Relaxed structures from a DFT study of an adatom of Ru on free-standing monolayer 2H-MoTe2

They can include metastable forms and reference structures, such as a clean host or a free molecule. Learned potentials proposed many of the starting structures, and made any amorphous part.

A slab (Mo36RuTe72), relaxed in HSE06:
109
Lattice="21.0747 0 0 -10.5374 18.2512 0 0 0 20" pbc="T T F"
Te 3.507 2.025 7.602
Te 7.016 2.03 7.579
Te 10.537 2.028 7.563
Te 14.058 2.03 7.58
Te 17.567 2.025 7.602
Te -1.756 5.049 7.6
Te 1.755 5.049 7.599
Te 5.266 5.061 7.579
Te 8.78 5.069 7.56
Te 12.293 5.069 7.56
Te 15.808 5.061 7.579
Te -3.511 8.11 7.561
Te 0 8.095 7.578
Te 3.511 8.11 7.561
Te 7.025 8.111 7.563
Te 10.537 8.112 7.559
Te 14.049 8.111 7.563
Te -5.269 11.154 7.561
Te -1.757 11.152 7.564
Te 1.757 11.152 7.564
Te 5.268 11.154 7.561
Te 8.786 11.159 7.579
Te 12.288 11.159 7.579
Te -7.04 14.204 7.597
Te -3.526 14.203 7.578
Te 0 14.196 7.564
Te 3.525 14.203 7.578
Te 7.04 14.205 7.597
Te 10.537 14.201 7.601
Te -5.285 17.246 7.598
Te -1.758 17.236 7.562
Te 1.757 17.237 7.561
Te 5.285 17.247 7.598
Te -0.001 1.968 7.722
Te -8.829 17.265 7.718
Te 8.829 17.266 7.719
Mo 10.537 6.084 9.347
Mo -5.266 9.127 9.348
Mo 5.266 9.127 9.348
Mo 0 12.167 9.349
Mo 0 18.248 9.349
Mo 3.545 0.04 9.416
Mo 17.53 0.041 9.417
Mo 1.803 3.049 9.419
Mo 5.265 3.04 9.382
Mo 8.784 3.046 9.352
Mo 12.29 3.047 9.352
Mo 15.809 3.041 9.381
Mo 19.269 3.048 9.419
Mo -3.52 6.098 9.361
Mo 0 6.077 9.382
Mo 3.519 6.098 9.361
Mo 7.03 6.084 9.352
Mo 14.044 6.083 9.352
Mo -1.759 9.125 9.353
Mo 1.759 9.126 9.353
Mo 8.783 9.12 9.351
Mo 12.291 9.121 9.351
Mo -7.015 12.154 9.361
Mo -3.514 12.164 9.353
Mo 3.513 12.164 9.353
Mo 7.014 12.154 9.361
Mo 10.537 12.171 9.38
Mo -5.274 15.212 9.381
Mo -1.754 15.211 9.353
Mo 1.754 15.212 9.353
Mo 5.274 15.213 9.381
Mo 8.796 15.162 9.417
Mo 12.277 15.161 9.416
Mo -3.497 18.249 9.362
Mo 3.496 18.249 9.362
Mo 10.538 18.247 9.567
Te 7.042 2.03 11.148
Te 10.537 2.027 11.136
Te 14.032 2.03 11.148
Te 5.279 5.084 11.148
Te 8.785 5.072 11.138
Te 12.288 5.072 11.139
Te 15.794 5.084 11.148
Te -3.517 8.125 11.145
Te 0 8.123 11.146
Te 3.516 8.125 11.144
Te 7.024 8.112 11.135
Te 10.537 8.106 11.138
Te 14.05 8.112 11.135
Te -5.259 11.142 11.144
Te 5.259 11.143 11.144
Te 8.774 11.137 11.147
Te 12.3 11.137 11.147
Te -1.754 11.154 11.138
Te 1.754 11.154 11.138
Te -3.502 14.189 11.146
Te 0 14.193 11.138
Te 3.502 14.189 11.145
Te -1.743 17.234 11.145
Te 1.742 17.234 11.145
Te 3.54 2.044 11.214
Te 17.533 2.044 11.215
Te -1.783 5.11 11.171
Te 1.782 5.111 11.172
Te -7.002 14.152 11.171
Te 7.001 14.152 11.171
Te 10.537 14.163 11.213
Te -5.221 17.239 11.171
Te 5.221 17.239 11.171
Te -0.001 2.236 11.306
Te -8.617 17.141 11.288
Te 8.612 17.138 11.292
Ru -0.004 0.013 12.441

A slab (Mo36RuTe72, charge +2, net moment 2 μB), relaxed in HSE06:
109
Lattice="21.0747 0 0 -10.5374 18.2512 0 0 0 20" pbc="T T F"
Te 3.516 2.023 7.439
Te 7.027 2.03 7.425
Te 10.54 2.03 7.425
Te 14.051 2.023 7.439
Te 17.558 2.022 7.45
Te -1.756 5.058 7.436
Te 1.756 5.069 7.428
Te 5.272 5.069 7.429
Te 8.783 5.068 7.429
Te 12.292 5.069 7.43
Te 15.806 5.07 7.429
Te -3.515 8.109 7.428
Te 0.002 8.108 7.429
Te 3.515 8.108 7.43
Te 7.027 8.114 7.441
Te 10.535 8.114 7.439
Te 14.047 8.11 7.43
Te -5.274 11.158 7.44
Te -1.756 11.151 7.428
Te 1.763 11.157 7.441
Te 5.277 11.153 7.446
Te 12.285 11.153 7.447
Te -7.024 14.2 7.449
Te -3.511 14.197 7.426
Te 0.001 14.197 7.426
Te 3.516 14.2 7.448
Te -8.777 17.24 7.446
Te -5.267 17.242 7.443
Te -1.753 17.238 7.429
Te 1.76 17.241 7.443
Te 5.268 17.24 7.447
Te 0.008 2.022 7.451
Te 8.781 11.149 7.452
Te 7.028 14.198 7.504
Te 10.538 14.199 7.501
Te 8.784 17.231 7.5
Mo 7.036 0.009 9.222
Mo 10.532 0.01 9.222
Mo 14.056 -0.002 9.24
Mo 5.275 3.042 9.222
Mo 8.783 3.036 9.218
Mo 12.293 3.041 9.222
Mo 19.319 3.034 9.236
Mo 1.769 3.052 9.229
Mo 15.798 3.052 9.229
Mo -3.51 6.082 9.221
Mo 0 6.081 9.221
Mo 3.512 6.079 9.22
Mo 7.029 6.081 9.222
Mo 10.536 6.084 9.222
Mo 14.05 6.08 9.22
Mo -1.757 9.12 9.218
Mo 1.761 9.12 9.221
Mo 5.262 9.122 9.23
Mo 8.782 9.121 9.241
Mo 12.298 9.121 9.229
Mo 15.803 9.122 9.221
Mo -3.505 12.174 9.22
Mo -0.006 12.175 9.221
Mo 3.523 12.168 9.238
Mo 14.041 12.167 9.236
Mo -5.255 15.209 9.229
Mo -1.756 15.205 9.219
Mo 1.747 15.206 9.229
Mo -7.028 18.249 9.24
Mo 0.034 0.006 9.26
Mo 17.533 0.006 9.26
Mo 7.032 12.133 9.261
Mo 10.531 12.136 9.261
Mo -8.751 15.237 9.259
Mo 5.239 15.238 9.26
Mo 8.783 15.209 9.294
Te 3.525 2.038 11.019
Te 7.03 2.032 11.015
Te 10.537 2.032 11.015
Te 14.042 2.038 11.02
Te 0.019 2.059 11.029
Te 17.546 2.058 11.031
Te -1.756 5.074 11.015
Te 1.758 5.079 11.016
Te 5.271 5.069 11.011
Te 8.783 5.064 11.011
Te 12.293 5.069 11.011
Te 15.805 5.08 11.015
Te -3.513 8.11 11.01
Te -0.001 8.11 11.01
Te 3.507 8.1 11.016
Te 7.018 8.098 11.019
Te 10.543 8.099 11.021
Te 14.055 8.103 11.015
Te -1.756 11.148 11.01
Te 1.748 11.149 11.01
Te 5.25 11.124 11.037
Te 12.312 11.125 11.035
Te -5.26 11.15 11.011
Te -6.987 14.192 11.031
Te -3.501 14.194 11.018
Te -0.01 14.194 11.018
Te 3.477 14.193 11.033
Te 6.951 14.156 11.029
Te 10.613 14.156 11.029
Te -5.25 17.242 11.015
Te -1.753 17.237 11.011
Te 1.742 17.241 11.015
Te 8.784 17.318 11.032
Te 8.782 11.123 11.053
Te -8.755 17.252 11.056
Te 5.246 17.253 11.057
Ru 8.782 15.205 12.575

A slab (Mo36RuTe72, charge -1, net moment 1 μB), relaxed in r2SCAN+rVV10:
109
Lattice="21.2375 0 0 -10.6187 18.3922 0 0 0 20" pbc="T T F"
Te 7.062 2.04 7.619
Te 10.615 2.042 7.605
Te 14.167 2.044 7.624
Te 17.697 2.042 7.634
Te -1.768 5.103 7.634
Te 1.763 5.104 7.627
Te 5.297 5.096 7.621
Te 8.842 5.105 7.607
Te 12.387 5.108 7.602
Te 15.931 5.104 7.615
Te -3.536 8.178 7.598
Te 0.001 8.171 7.612
Te 3.537 8.177 7.605
Te 7.076 8.173 7.606
Te 10.616 8.175 7.603
Te 14.158 8.175 7.605
Te -5.304 11.241 7.597
Te -1.764 11.242 7.603
Te 1.774 11.244 7.603
Te 5.311 11.244 7.603
Te 8.854 11.249 7.625
Te 12.385 11.246 7.614
Te -7.082 14.31 7.633
Te -3.54 14.307 7.61
Te 0.006 14.306 7.603
Te 3.556 14.314 7.622
Te 7.094 14.319 7.633
Te 10.617 14.309 7.636
Te -5.315 17.366 7.627
Te -1.768 17.367 7.605
Te 1.774 17.37 7.603
Te 5.329 17.377 7.633
Te -0.011 2.006 7.736
Te 3.516 2.03 7.659
Te -8.883 17.381 7.73
Te 8.915 17.41 7.787
Mo 5.303 3.06 9.427
Mo 8.845 3.062 9.401
Mo 12.381 3.069 9.4
Mo 15.933 3.072 9.425
Mo 0.004 6.144 9.422
Mo 3.538 6.147 9.408
Mo 7.074 6.13 9.401
Mo 10.617 6.131 9.396
Mo 14.154 6.131 9.398
Mo -3.548 6.154 9.404
Mo -5.302 9.201 9.393
Mo -1.77 9.202 9.397
Mo 1.77 9.205 9.4
Mo 5.307 9.201 9.398
Mo 8.848 9.189 9.4
Mo 12.386 9.194 9.398
Mo -7.063 12.243 9.403
Mo -3.534 12.258 9.397
Mo 0.006 12.264 9.397
Mo 3.541 12.258 9.402
Mo 7.064 12.257 9.409
Mo 10.628 12.265 9.425
Mo -5.294 15.322 9.421
Mo -1.761 15.322 9.399
Mo 1.768 15.33 9.401
Mo 5.318 15.332 9.429
Mo -3.525 18.383 9.407
Mo 0.004 18.388 9.397
Mo 3.527 18.383 9.409
Mo 17.65 0.049 9.46
Mo 1.78 3.103 9.457
Mo 19.412 3.083 9.451
Mo 8.864 15.264 9.46
Mo 12.38 15.275 9.45
Mo -7.041 18.38 9.455
Mo 0.068 0.032 9.587
Te 3.536 2.04 11.239
Te 7.084 2.038 11.203
Te 10.616 2.041 11.191
Te 14.145 2.046 11.197
Te 5.307 5.115 11.202
Te 8.847 5.108 11.19
Te 12.384 5.111 11.192
Te 15.921 5.126 11.2
Te -1.793 5.155 11.215
Te 1.784 5.158 11.227
Te -3.541 8.191 11.196
Te -0.001 8.194 11.2
Te 3.541 8.19 11.197
Te 7.075 8.174 11.192
Te 10.618 8.171 11.192
Te 14.161 8.177 11.185
Te -5.296 11.231 11.196
Te -1.764 11.243 11.191
Te 1.77 11.244 11.195
Te 5.301 11.233 11.201
Te 8.845 11.23 11.197
Te 12.4 11.227 11.201
Te -7.049 14.263 11.214
Te -3.522 14.294 11.2
Te 0.004 14.303 11.195
Te 3.533 14.302 11.199
Te 7.06 14.269 11.23
Te -5.258 17.357 11.226
Te -1.755 17.364 11.196
Te 1.759 17.367 11.201
Te 5.268 17.373 11.229
Te 17.676 2.063 11.264
Te 10.626 14.281 11.261
Te -0.021 2.25 11.362
Te -8.676 17.251 11.361
Te 8.692 17.283 11.36
Ru 0.033 0.015 12.402

A slab (Mo36RuTe72, charge -1, net moment 3 μB), relaxed in r2SCAN+rVV10:
109
Lattice="21.2375 0 0 -10.6187 18.3922 0 0 0 20" pbc="T T F"
Te 3.538 2.044 7.62
Te 7.073 2.048 7.6
Te 10.62 2.047 7.583
Te 14.168 2.048 7.601
Te 17.703 2.043 7.619
Te -1.767 5.093 7.622
Te 1.771 5.094 7.62
Te 5.309 5.102 7.601
Te 8.851 5.111 7.58
Te 12.39 5.111 7.579
Te 15.932 5.102 7.6
Te -3.536 8.176 7.581
Te 0.002 8.163 7.597
Te 3.54 8.176 7.581
Te 7.082 8.175 7.583
Te 10.62 8.176 7.58
Te 14.159 8.176 7.584
Te -5.307 11.242 7.581
Te -1.769 11.241 7.584
Te 1.772 11.241 7.584
Te 5.31 11.242 7.581
Te 8.857 11.247 7.601
Te 12.384 11.247 7.601
Te -7.091 14.315 7.621
Te -3.549 14.312 7.597
Te 0.001 14.307 7.584
Te 3.552 14.313 7.598
Te 7.095 14.316 7.621
Te 10.621 14.311 7.619
Te -5.323 17.38 7.622
Te -1.769 17.371 7.582
Te 1.772 17.371 7.58
Te 5.325 17.38 7.619
Te 0.002 1.998 7.735
Te -8.888 17.395 7.736
Te 8.891 17.396 7.736
Mo 3.574 0.047 9.442
Mo 7.1 0.001 9.386
Mo 10.621 0 9.373
Mo 14.14 0 9.386
Mo 17.664 0.045 9.442
Mo 1.827 3.075 9.443
Mo 5.306 3.063 9.408
Mo 8.855 3.072 9.377
Mo 12.386 3.073 9.377
Mo 15.936 3.064 9.407
Mo 19.414 3.072 9.442
Mo -3.547 6.15 9.386
Mo 0.003 6.132 9.406
Mo 7.087 6.133 9.377
Mo 10.621 6.133 9.372
Mo 14.153 6.133 9.377
Mo 3.55 6.15 9.386
Mo -5.306 9.199 9.373
Mo -1.77 9.198 9.378
Mo 1.774 9.2 9.378
Mo 5.309 9.198 9.373
Mo 8.853 9.191 9.377
Mo 12.387 9.192 9.377
Mo -7.066 12.246 9.386
Mo 7.069 12.247 9.386
Mo -3.538 12.26 9.378
Mo 0.002 12.263 9.374
Mo 3.541 12.26 9.378
Mo 10.62 12.27 9.408
Mo -5.308 15.327 9.406
Mo -1.766 15.329 9.378
Mo 1.768 15.33 9.378
Mo 5.311 15.33 9.406
Mo 8.874 15.277 9.442
Mo 12.369 15.277 9.443
Mo 0.002 0.002 9.571
Te 7.099 2.048 11.178
Te 10.621 2.045 11.166
Te 14.142 2.048 11.177
Te 3.568 2.061 11.248
Te 17.673 2.06 11.248
Te 5.322 5.125 11.178
Te 8.855 5.113 11.169
Te 12.386 5.113 11.169
Te 15.919 5.125 11.178
Te -1.795 5.153 11.198
Te 1.799 5.155 11.2
Te -3.542 8.19 11.175
Te 0.002 8.191 11.177
Te 3.545 8.191 11.175
Te 7.08 8.176 11.166
Te 10.62 8.17 11.169
Te 14.16 8.176 11.166
Te -5.297 11.23 11.175
Te -1.766 11.242 11.168
Te 1.769 11.243 11.169
Te 5.3 11.23 11.175
Te 8.843 11.225 11.177
Te 12.397 11.225 11.178
Te -7.053 14.261 11.199
Te -3.525 14.299 11.177
Te 0.001 14.304 11.169
Te 3.528 14.3 11.176
Te 7.057 14.262 11.199
Te 10.621 14.277 11.249
Te -5.257 17.373 11.198
Te -1.753 17.368 11.174
Te 1.756 17.368 11.175
Te 5.259 17.374 11.2
Te 0.002 2.255 11.335
Te -8.665 17.267 11.335
Te 8.669 17.267 11.334
Ru 0.001 0.001 12.421

A slab (Mo36RuTe72, charge -1, net moment 3 μB), relaxed in HSE06:
109
Lattice="21.0747 0 0 -10.5374 18.2512 0 0 0 20" pbc="T T F"
Te 6.974 14.16 7.541
Te 3.504 2.04 7.611
Te 7.014 2.031 7.591
Te 10.54 2.029 7.571
Te 14.069 2.024 7.594
Te 17.585 2.024 7.603
Te -1.756 5.063 7.61
Te 1.758 5.071 7.605
Te 5.268 5.068 7.585
Te 8.783 5.071 7.57
Te 12.296 5.069 7.567
Te 15.81 5.062 7.58
Te -3.51 8.113 7.564
Te -0.004 8.104 7.578
Te 3.503 8.112 7.566
Te 7.022 8.11 7.57
Te 10.537 8.118 7.573
Te 14.05 8.11 7.571
Te -5.263 11.149 7.569
Te 1.746 11.149 7.565
Te 5.247 11.138 7.564
Te -1.757 11.151 7.568
Te 8.772 11.165 7.594
Te 12.292 11.164 7.587
Te -6.998 14.185 7.565
Te -3.514 14.199 7.582
Te -0.004 14.192 7.565
Te 3.507 14.195 7.589
Te 10.541 14.206 7.635
Te -5.285 17.242 7.609
Te -1.754 17.237 7.567
Te 1.756 17.235 7.563
Te 5.286 17.232 7.595
Te 0.01 2.042 7.651
Te -8.822 17.263 7.739
Te 8.854 17.23 7.768
Mo 17.511 0.042 9.409
Mo 3.557 0.06 9.42
Mo 8.786 3.047 9.359
Mo 12.293 3.046 9.357
Mo 15.829 3.047 9.384
Mo 1.791 3.071 9.42
Mo 5.262 3.053 9.388
Mo 19.295 3.052 9.418
Mo -3.528 6.107 9.365
Mo 0.002 6.098 9.385
Mo 3.523 6.109 9.367
Mo 7.03 6.085 9.359
Mo 10.541 6.085 9.355
Mo 14.048 6.08 9.358
Mo -5.26 9.122 9.354
Mo -1.759 9.126 9.358
Mo 1.749 9.129 9.359
Mo 5.256 9.118 9.355
Mo 8.773 9.121 9.359
Mo 12.298 9.124 9.359
Mo 3.496 12.149 9.357
Mo -6.999 12.16 9.366
Mo -3.505 12.161 9.358
Mo -0.003 12.166 9.354
Mo 6.971 12.154 9.366
Mo 10.539 12.153 9.385
Mo 8.661 15.045 9.412
Mo -8.689 15.124 9.416
Mo -5.264 15.193 9.383
Mo -1.747 15.21 9.357
Mo 1.737 15.213 9.356
Mo 5.271 15.194 9.38
Mo -3.489 18.245 9.366
Mo 0.005 18.248 9.354
Mo 3.499 18.23 9.364
Mo 0.033 0.169 9.548
Te 7.039 2.029 11.149
Te 10.541 2.027 11.14
Te 14.047 2.023 11.141
Te 8.788 5.073 11.143
Te 12.293 5.071 11.144
Te 7.02 8.112 11.143
Te 10.537 8.113 11.141
Te 14.053 8.11 11.14
Te -5.253 11.138 11.147
Te 8.76 11.147 11.144
Te -1.754 11.153 11.144
Te 1.743 11.152 11.148
Te -3.491 14.187 11.149
Te -0.003 14.19 11.146
Te 3.487 14.185 11.139
Te -1.739 17.234 11.149
Te 17.555 2.035 11.21
Te 3.531 2.055 11.215
Te -1.784 5.118 11.165
Te 1.784 5.128 11.174
Te 5.279 5.089 11.156
Te 15.799 5.082 11.155
Te -3.515 8.126 11.153
Te -0.004 8.13 11.156
Te 3.508 8.127 11.152
Te 5.237 11.128 11.152
Te 12.305 11.145 11.152
Te -6.961 14.137 11.209
Te 6.937 14.114 11.227
Te 10.54 14.18 11.175
Te 8.665 17.127 11.201
Te -5.222 17.236 11.167
Te 1.744 17.232 11.151
Te 5.233 17.228 11.171
Te -8.611 17.14 11.276
Te 0.005 2.271 11.353
Ru 0.01 0.008 12.459

A slab (Mo36RuTe72, charge -1, net moment 1 μB), relaxed in HSE06:
109
Lattice="21.0747 0 0 -10.5374 18.2512 0 0 0 20" pbc="T T F"
Te 3.498 2.019 7.644
Te 7.011 2.026 7.613
Te 10.537 2.028 7.597
Te 14.062 2.028 7.617
Te 17.569 2.024 7.633
Te -1.752 5.066 7.623
Te 1.753 5.067 7.619
Te 5.26 5.06 7.609
Te 8.777 5.067 7.598
Te 12.295 5.068 7.595
Te 15.813 5.065 7.607
Te -3.507 8.117 7.59
Te 0.003 8.11 7.602
Te 3.512 8.117 7.594
Te 7.024 8.111 7.597
Te 10.537 8.111 7.593
Te 14.052 8.112 7.597
Te -5.263 11.156 7.59
Te -1.752 11.159 7.594
Te 1.76 11.16 7.594
Te 5.27 11.158 7.593
Te 8.787 11.161 7.615
Te 12.293 11.159 7.608
Te -7.031 14.203 7.625
Te -3.517 14.202 7.606
Te 0.005 14.199 7.594
Te 3.529 14.206 7.614
Te 7.041 14.207 7.625
Te 10.538 14.197 7.628
Te -5.278 17.238 7.62
Te -1.754 17.236 7.596
Te 1.76 17.237 7.595
Te 5.287 17.244 7.624
Te -0.003 1.989 7.728
Te -8.826 17.255 7.742
Te 8.844 17.27 7.773
Mo 3.556 0.007 9.442
Mo 17.514 0.038 9.445
Mo 5.264 3.043 9.41
Mo 8.782 3.041 9.385
Mo 12.289 3.045 9.385
Mo 1.78 3.079 9.438
Mo 15.815 3.05 9.41
Mo 19.278 3.069 9.436
Mo -3.518 6.108 9.388
Mo 0.004 6.099 9.405
Mo 3.515 6.104 9.39
Mo 7.023 6.084 9.384
Mo 10.538 6.084 9.38
Mo 14.049 6.083 9.383
Mo -5.26 9.132 9.378
Mo -1.755 9.134 9.381
Mo 1.758 9.136 9.383
Mo 5.267 9.132 9.381
Mo 8.783 9.118 9.384
Mo 12.293 9.121 9.382
Mo -7.007 12.151 9.389
Mo -3.508 12.166 9.382
Mo 0.005 12.173 9.381
Mo 3.515 12.165 9.385
Mo 7.01 12.16 9.393
Mo 10.546 12.169 9.41
Mo 8.8 15.142 9.443
Mo -5.261 15.21 9.408
Mo -1.747 15.208 9.384
Mo 1.754 15.213 9.386
Mo 5.278 15.216 9.413
Mo 12.283 15.151 9.438
Mo -3.498 18.242 9.392
Mo 0.004 18.249 9.382
Mo 3.501 18.24 9.394
Mo 0.038 0.04 9.586
Te 3.518 2.034 11.221
Te 7.032 2.025 11.177
Te 10.537 2.027 11.169
Te 14.041 2.029 11.174
Te 17.549 2.046 11.234
Te -1.774 5.118 11.194
Te 1.774 5.119 11.2
Te 5.269 5.08 11.179
Te 8.782 5.07 11.167
Te 12.292 5.072 11.169
Te 15.804 5.087 11.178
Te -3.512 8.129 11.173
Te 0.001 8.132 11.176
Te 3.515 8.129 11.173
Te 7.023 8.112 11.167
Te 10.539 8.108 11.169
Te 14.055 8.113 11.163
Te -5.254 11.146 11.174
Te 5.261 11.146 11.178
Te 8.777 11.142 11.174
Te 12.306 11.14 11.177
Te -1.75 11.159 11.168
Te 1.756 11.159 11.171
Te -6.998 14.155 11.195
Te -3.497 14.189 11.176
Te 0.004 14.195 11.172
Te 3.507 14.192 11.175
Te 7.007 14.158 11.205
Te 10.544 14.166 11.24
Te -5.22 17.23 11.205
Te -1.742 17.233 11.174
Te 1.746 17.235 11.178
Te 5.228 17.239 11.208
Te -0.007 2.237 11.336
Te -8.614 17.125 11.335
Te 8.632 17.145 11.324
Ru 0.03 0.033 12.41

A slab (Mo36RuTe72, charge -2), relaxed in r2SCAN+rVV10:
109
Lattice="21.2375 0 0 -10.6187 18.3922 0 0 0 20" pbc="T T F"
Te 3.528 2.037 7.636
Te 7.067 2.039 7.615
Te 10.62 2.041 7.603
Te 14.173 2.039 7.616
Te 17.712 2.037 7.635
Te -1.761 5.109 7.617
Te 1.764 5.109 7.617
Te 5.299 5.101 7.615
Te 8.846 5.107 7.604
Te 12.394 5.107 7.604
Te 15.941 5.101 7.615
Te -3.533 8.179 7.598
Te 0.002 8.174 7.609
Te 3.536 8.179 7.599
Te 7.078 8.177 7.603
Te 10.62 8.18 7.603
Te 14.163 8.177 7.604
Te -5.302 11.243 7.598
Te -1.765 11.242 7.599
Te 1.769 11.242 7.599
Te 5.305 11.243 7.598
Te 8.852 11.255 7.616
Te 12.388 11.255 7.615
Te -7.075 14.312 7.618
Te -3.54 14.307 7.609
Te 0.002 14.303 7.599
Te 3.543 14.307 7.61
Te 7.079 14.313 7.618
Te 10.62 14.319 7.633
Te -5.312 17.366 7.616
Te -1.767 17.366 7.599
Te 1.771 17.366 7.599
Te 5.316 17.366 7.617
Te 0.001 2.005 7.725
Te -8.883 17.391 7.727
Te 8.887 17.392 7.728
Mo 3.591 0.007 9.438
Mo 17.649 0.01 9.438
Mo 1.802 3.107 9.438
Mo 5.306 3.063 9.416
Mo 8.851 3.063 9.396
Mo 12.39 3.064 9.396
Mo 15.936 3.064 9.417
Mo 19.437 3.105 9.438
Mo 0.002 6.146 9.415
Mo 7.078 6.133 9.396
Mo 10.62 6.132 9.393
Mo 14.162 6.132 9.396
Mo -3.533 6.154 9.4
Mo 3.536 6.153 9.4
Mo -5.3 9.202 9.393
Mo -1.768 9.206 9.395
Mo 1.77 9.207 9.395
Mo 5.304 9.201 9.393
Mo 8.848 9.197 9.396
Mo 12.392 9.198 9.396
Mo -7.056 12.255 9.4
Mo -3.53 12.258 9.395
Mo 0.002 12.263 9.394
Mo 3.533 12.257 9.396
Mo 7.059 12.256 9.401
Mo 10.621 12.269 9.416
Mo -5.296 15.322 9.415
Mo -1.76 15.323 9.396
Mo 1.763 15.323 9.396
Mo 5.3 15.322 9.416
Mo 8.836 15.278 9.438
Mo 12.405 15.279 9.438
Mo -3.523 18.378 9.401
Mo 0.002 18.386 9.393
Mo 3.526 18.377 9.401
Mo 0.003 0.003 9.537
Te 3.541 2.044 11.231
Te 7.083 2.038 11.192
Te 10.62 2.04 11.185
Te 14.157 2.038 11.192
Te 17.699 2.045 11.233
Te -1.78 5.15 11.216
Te 1.783 5.15 11.217
Te 5.306 5.116 11.192
Te 8.849 5.109 11.185
Te 12.391 5.109 11.185
Te 15.934 5.116 11.192
Te -3.537 8.189 11.193
Te 0.002 8.192 11.195
Te 3.54 8.189 11.192
Te 7.076 8.177 11.185
Te 10.62 8.176 11.185
Te 14.164 8.178 11.184
Te -5.295 11.235 11.193
Te -1.764 11.243 11.191
Te 1.767 11.243 11.191
Te 5.298 11.235 11.193
Te 8.843 11.241 11.191
Te 12.398 11.241 11.192
Te -7.05 14.276 11.215
Te -3.524 14.298 11.195
Te 0.002 14.302 11.191
Te 3.528 14.298 11.194
Te 7.054 14.277 11.216
Te 10.621 14.303 11.235
Te -5.268 17.361 11.217
Te -1.757 17.364 11.192
Te 1.76 17.364 11.193
Te 5.272 17.362 11.217
Te 0.001 2.21 11.345
Te -8.706 17.288 11.345
Te 8.711 17.29 11.344
Ru 0.003 0.003 12.402

A slab (Mo36RuTe72, charge -2, net moment 2 μB), relaxed in r2SCAN+rVV10:
109
Lattice="21.2375 0 0 -10.6187 18.3922 0 0 0 20" pbc="T T F"
Te 7.061 2.04 7.62
Te 10.615 2.043 7.604
Te 14.17 2.046 7.625
Te 17.699 2.045 7.631
Te -1.767 5.102 7.633
Te 1.762 5.1 7.629
Te 5.297 5.094 7.621
Te 8.842 5.105 7.606
Te 12.387 5.108 7.602
Te 15.932 5.104 7.615
Te -3.536 8.177 7.598
Te 0.002 8.169 7.611
Te 3.538 8.175 7.605
Te 7.077 8.172 7.604
Te 10.617 8.175 7.602
Te 14.159 8.175 7.602
Te -5.305 11.241 7.598
Te -1.765 11.242 7.603
Te 1.775 11.243 7.604
Te 5.313 11.244 7.605
Te 12.386 11.247 7.615
Te 8.857 11.25 7.625
Te -7.082 14.312 7.632
Te -3.542 14.309 7.61
Te 0.006 14.307 7.604
Te 3.557 14.315 7.62
Te 7.096 14.321 7.634
Te 10.62 14.309 7.632
Te -5.318 17.368 7.629
Te -1.769 17.369 7.604
Te 1.775 17.371 7.604
Te 5.331 17.378 7.634
Te -0.009 2.005 7.741
Te 3.518 2.031 7.651
Te -8.884 17.382 7.736
Te 8.909 17.407 7.788
Mo 10.621 -0.001 9.394
Mo 5.297 3.057 9.425
Mo 8.846 3.062 9.397
Mo 12.381 3.069 9.396
Mo 15.94 3.072 9.423
Mo 0.002 6.142 9.421
Mo 3.536 6.145 9.405
Mo 7.075 6.131 9.398
Mo 10.617 6.13 9.392
Mo 14.154 6.133 9.394
Mo -3.546 6.152 9.401
Mo -5.304 9.199 9.39
Mo -1.769 9.2 9.394
Mo 1.77 9.202 9.396
Mo 5.309 9.199 9.394
Mo 8.848 9.189 9.397
Mo 12.388 9.193 9.394
Mo -7.063 12.246 9.401
Mo -3.535 12.261 9.394
Mo 0.004 12.264 9.393
Mo 3.541 12.262 9.398
Mo 7.068 12.259 9.406
Mo 10.631 12.27 9.423
Mo -5.296 15.322 9.419
Mo -1.765 15.324 9.396
Mo 1.771 15.329 9.398
Mo 5.317 15.332 9.426
Mo 12.379 15.272 9.449
Mo -3.527 18.383 9.404
Mo 3.531 18.384 9.406
Mo 3.577 0.002 9.454
Mo 17.649 0.058 9.458
Mo 1.792 3.095 9.455
Mo 19.41 3.083 9.45
Mo 8.873 15.259 9.458
Mo 0.058 0.027 9.585
Te 3.54 2.043 11.245
Te 7.083 2.039 11.196
Te 10.616 2.042 11.186
Te 14.147 2.047 11.19
Te 5.307 5.114 11.196
Te 8.847 5.108 11.184
Te 12.384 5.112 11.185
Te 15.921 5.126 11.195
Te -1.792 5.155 11.212
Te 1.784 5.154 11.221
Te -3.541 8.191 11.19
Te 0 8.193 11.195
Te 3.542 8.189 11.191
Te 7.076 8.174 11.186
Te 10.619 8.171 11.185
Te 14.161 8.177 11.181
Te -5.296 11.23 11.19
Te -1.765 11.242 11.184
Te 1.77 11.244 11.187
Te 5.303 11.233 11.193
Te 8.847 11.231 11.19
Te 12.4 11.227 11.195
Te -7.049 14.264 11.211
Te -3.522 14.295 11.195
Te 0.004 14.303 11.187
Te 3.534 14.302 11.195
Te 7.061 14.27 11.225
Te -5.261 17.359 11.22
Te -1.756 17.365 11.19
Te 1.76 17.368 11.193
Te 5.269 17.373 11.224
Te 17.677 2.066 11.264
Te 10.629 14.28 11.262
Te -0.019 2.246 11.356
Te -8.68 17.255 11.355
Te 8.69 17.282 11.352
Ru 0.029 0.012 12.402
